Relaxed point defects in V4C3 (Cmmm)

Each is one defect in a periodic cell, named by the atoms that it adds and removes. Nearby atoms may have rearranged, and its site needn't be the most stable one. Unless it was free, the lattice is the bulk crystal's, which may come from another functional.

One interstitial He atom (C6HeV8), relaxed in r2SCAN with the lattice free:
15
Lattice="2.9495 -4.1496 2.9343 2.9496 4.1497 -2.9343 0 0.0007 5.8695" pbc="T T T"
C 2.953 0.014 1.366
V 2.953 2.013 1.378
C 1.468 -2.048 2.846
C 4.436 -2.048 2.846
V 1.644 0.014 2.886
V 4.261 0.014 2.886
V 2.952 -1.951 4.278
V 2.952 1.98 4.276
C 2.952 0.014 4.362
He 2.952 -4.137 5.237
C 1.487 -2.073 5.78
C 4.418 -2.073 5.78
V 1.554 0.015 5.796
V 4.351 0.014 5.796
V 2.952 -1.984 7.249
